Relaxed crystal structures

CsCu2I3 (Cmcm), relaxed in r2SCAN+rVV10:
{"group": "Cmcm", "cell": {"a": 11.184, "b": 13.134, "c": 5.584}, "sites": [["Cs", "4c", 0, 0.1755, 0.25], ["Cu", "8e", 0.3467, 0, 0], ["I", "4c", 0, 0.6159, 0.25], ["I", "8g", 0.2206, 0.8733, 0.25]]}

KCu2I3 (Cmcm), relaxed in r2SCAN+rVV10:
{"group": "Cmcm", "cell": {"a": 10.843, "b": 13.6, "c": 5.19}, "sites": [["K", "4c", 0, 0.2022, 0.25], ["Cu", "8e", 0.3322, 0, 0], ["I", "4c", 0, 0.6114, 0.25], ["I", "8g", 0.2046, 0.8702, 0.25]]}

CsCu2ICl2 (Cmcm), relaxed in r2SCAN+rVV10:
{"group": "Cmcm", "cell": {"a": 9.117, "b": 12.76, "c": 5.686}, "sites": [["Cs", "4c", 0, 0.1511, 0.25], ["Cu", "8e", 0.3618, 0, 0], ["I", "4c", 0, 0.6433, 0.25], ["Cl", "8g", 0.2085, 0.9035, 0.25]]}

RbCu2I2Br (Cmcm), relaxed in r2SCAN+rVV10:
{"group": "Cmcm", "cell": {"a": 10.76, "b": 13.619, "c": 5.197}, "sites": [["Rb", "4c", 0, 0.2199, 0.25], ["Cu", "8e", 0.3354, 0, 0], ["Br", "4c", 0, 0.5998, 0.25], ["I", "8g", 0.2112, 0.8704, 0.25]]}

RbCu2IBr2 (Cmcm), relaxed in r2SCAN+rVV10:
{"group": "Cmcm", "cell": {"a": 10.388, "b": 12.711, "c": 5.238}, "sites": [["Rb", "4c", 0, 0.1649, 0.25], ["Cu", "8e", 0.3369, 0, 0], ["I", "4c", 0, 0.6244, 0.25], ["Br", "8g", 0.2043, 0.879, 0.25]]}

CsCu2Br3 (Cmcm), relaxed in r2SCAN+rVV10:
{"group": "Cmcm", "cell": {"a": 9.548, "b": 12.234, "c": 5.735}, "sites": [["Cs", "4c", 0, 0.1679, 0.25], ["Cu", "8e", 0.3649, 0, 0], ["Br", "4c", 0, 0.6314, 0.25], ["Br", "8g", 0.2201, 0.884, 0.25]]}

CsCu2I2Br (Cmcm), relaxed in r2SCAN+rVV10:
{"group": "Cmcm", "cell": {"a": 11.195, "b": 13.421, "c": 5.335}, "sites": [["Cs", "4c", 0, 0.2016, 0.25], ["Cu", "8e", 0.3447, 0, 0], ["Br", "4c", 0, 0.6011, 0.25], ["I", "8g", 0.2228, 0.8721, 0.25]]}

CsCu2I3 (Cmcm), relaxed in r2SCAN:
{"group": "Cmcm", "cell": {"a": 10.142, "b": 13.41, "c": 6.306}, "sites": [["Cs", "4c", 0, 0.164, 0.25], ["Cu", "8e", 0.3717, 0, 0], ["I", "4c", 0, 0.6259, 0.25], ["I", "8g", 0.2242, 0.888, 0.25]]}
